Relaxed structures: Fm-3m CaS(100) on Pnma SrSnO3(010)

2 cells of CaS(100) on 1 of SrSnO3(010), with [010] along [001]; the film is strained by +0.6% and +0.6% in the plane and +0.0% along its normal. The learned potential PET-MAD placed the film on the substrate, for up to three pairs of terminations. DFT then relaxed up to 6 Å on each side of the interface, with the rest of the substrate held and the rest of the film rigid, and the same atoms of each slab alone.

The interface (14 Ca, 30 O, 14 S, 10 Sn and 10 Sr atoms), relaxed in r2SCAN+rVV10:
78
Lattice="5.7181 0 0 0 5.7189 0 0 0 51.2" pbc="T T F"
O 0.296 0.087 6.812
O 2.564 2.946 6.814
Sr 0.093 2.667 6.988
Sr 2.773 5.524 6.988
O 4.036 1.17 8.613
O 4.541 4.031 8.609
Sn 2.87 2.846 8.827
Sn 5.71 5.705 8.825
O 1.186 1.665 9.105
O 1.673 4.523 9.104
Sr 2.837 0.162 10.883
O 3.232 2.777 10.855
Sr 0.024 3.024 10.883
O 5.347 5.635 10.855
O 1.242 1.615 12.595
O 1.617 4.475 12.595
Sn 0 0 12.877
Sn 2.859 2.859 12.877
O 4.101 1.244 13.159
O 4.476 4.103 13.159
O 0.38 0.071 14.897
Sr 5.689 2.712 14.897
O 2.479 2.93 14.897
Sr 2.888 5.571 14.897
O 4.101 1.244 16.635
O 4.476 4.103 16.635
Sn 0 0 16.917
Sn 2.859 2.859 16.917
O 1.242 1.615 17.199
O 1.617 4.475 17.199
Sr 2.83 0.148 18.938
O 3.24 2.789 18.938
Sr 0.029 3.007 18.938
O 5.338 5.648 18.938
O 1.246 1.615 20.685
O 1.613 4.474 20.685
Sn 5.712 0.003 20.951
Sn 2.865 2.862 20.951
O 4.101 1.247 21.224
O 4.476 4.107 21.224
O 0.326 0.07 22.974
Sr 5.703 2.717 22.972
O 2.533 2.929 22.973
Sr 2.875 5.577 22.972
O 3.989 1.135 24.838
O 4.588 3.995 24.838
Sn 2.844 2.856 24.995
Sn 0.015 5.716 24.995
O 1.085 1.776 25.166
O 1.774 4.636 25.166
Ca 2.801 0.009 27.035
Ca 0.058 2.868 27.036
S 2.951 2.848 27.475
S 5.626 5.708 27.475
S 0.014 2.852 30.136
S 2.845 5.712 30.136
Ca 2.867 2.852 30.23
Ca 5.71 5.712 30.23
Ca 0 2.852 33.008
S 2.859 2.852 33.008
S 0 5.712 33.008
Ca 2.859 5.712 33.008
S 0 2.852 35.852
Ca 2.859 2.852 35.852
Ca 0 5.712 35.852
S 2.859 5.712 35.852
Ca 0 2.852 38.695
S 2.859 2.852 38.695
S 0 5.712 38.695
Ca 2.859 5.712 38.695
S 0.002 2.853 41.512
Ca 2.863 2.853 41.547
Ca 0.004 5.712 41.547
S 2.861 5.713 41.512
Ca 0.005 2.852 44.298
Ca 2.864 5.711 44.298
S 2.863 2.853 44.38
S 0.004 5.713 44.38

The strained slab of Fm-3m CaS(100) alone (14 Ca and 14 S atoms), relaxed in r2SCAN+rVV10:
28
Lattice="5.7181 0 0 0 5.7189 0 0 0 30.24" pbc="T T F"
S 0.001 0.006 6.59
S 2.861 2.865 6.59
Ca 2.861 0.005 6.683
Ca 0.001 2.865 6.683
Ca 0.001 0.005 9.432
Ca 2.86 2.865 9.432
S 2.86 0.006 9.454
S 0.001 2.865 9.454
S 0 0.006 12.277
Ca 2.859 0.006 12.277
Ca 0 2.865 12.277
S 2.859 2.865 12.277
Ca 0 0.006 15.12
S 2.859 0.006 15.12
S 0 2.865 15.12
Ca 2.859 2.865 15.12
S 0 0.006 17.963
Ca 2.859 0.006 17.963
Ca 0 2.865 17.963
S 2.859 2.865 17.963
Ca 0.004 0.006 20.815
S 2.861 0.007 20.78
S 0.001 2.866 20.78
Ca 2.863 2.866 20.815
S 0.004 0.007 23.649
Ca 2.864 0.005 23.566
Ca 0.004 2.865 23.566
S 2.863 2.866 23.649

The interface (14 Ca, 30 O, 14 S, 10 Sn and 10 Sr atoms), relaxed in r2SCAN+rVV10:
78
Lattice="5.7181 0 0 0 5.7189 0 0 0 51.2" pbc="T T F"
O 1.213 1.623 6.635
O 1.645 4.479 6.649
Sn 2.814 2.834 6.887
Sn 0.049 5.696 6.89
O 4.166 1.301 7.089
O 4.414 4.16 7.089
Sr 5.685 2.729 8.811
Sr 2.895 5.586 8.812
O 0.363 0.06 8.886
O 2.499 2.912 8.883
O 4.093 1.233 10.606
O 4.484 4.094 10.602
Sn 5.715 0 10.897
Sn 2.863 2.859 10.898
O 1.242 1.615 11.173
O 1.617 4.475 11.173
Sr 2.83 0.148 12.911
O 3.24 2.789 12.911
Sr 0.029 3.007 12.911
O 5.338 5.648 12.911
O 1.242 1.615 14.649
O 1.617 4.475 14.649
Sn 0 0 14.931
Sn 2.859 2.859 14.931
O 4.101 1.244 15.214
O 4.476 4.103 15.214
O 0.38 0.071 16.952
Sr 5.689 2.712 16.952
O 2.479 2.93 16.952
Sr 2.888 5.571 16.952
O 4.101 1.244 18.69
O 4.476 4.103 18.69
Sn 0 0 18.972
Sn 2.859 2.859 18.972
O 1.242 1.615 19.254
O 1.617 4.475 19.254
Sr 2.839 0.136 20.973
O 3.215 2.799 20.987
Sr 0.019 2.996 20.973
O 5.362 5.66 20.987
O 1.296 1.57 22.758
O 1.562 4.429 22.757
Sn 5.705 0.008 23.023
Sn 2.871 2.867 23.023
O 4.148 1.298 23.197
O 4.428 4.158 23.195
Sr 0.073 2.787 24.781
Sr 2.785 5.645 24.781
O 0.231 0.048 25.068
O 2.627 2.911 25.067
Ca 0.03 0.004 27.446
Ca 2.827 2.864 27.446
S 2.893 0.009 27.602
S 5.682 2.868 27.602
S 0.007 0.006 30.356
Ca 2.865 0.006 30.391
S 2.849 2.866 30.356
Ca 5.71 2.866 30.391
S 2.857 0.006 33.202
Ca 5.716 0.006 33.202
Ca 2.857 2.866 33.202
S 5.716 2.866 33.202
Ca 2.857 0.006 36.045
S 5.716 0.006 36.045
S 2.857 2.866 36.045
Ca 5.716 2.866 36.045
S 2.857 0.006 38.889
Ca 5.716 0.006 38.889
Ca 2.857 2.866 38.889
S 5.716 2.866 38.889
S 0 0.007 41.706
Ca 2.862 0.007 41.74
Ca 0.003 2.866 41.74
S 2.859 2.866 41.706
Ca 0.003 0.005 44.492
Ca 2.862 2.865 44.492
S 2.862 0.007 44.574
S 0.003 2.866 44.574
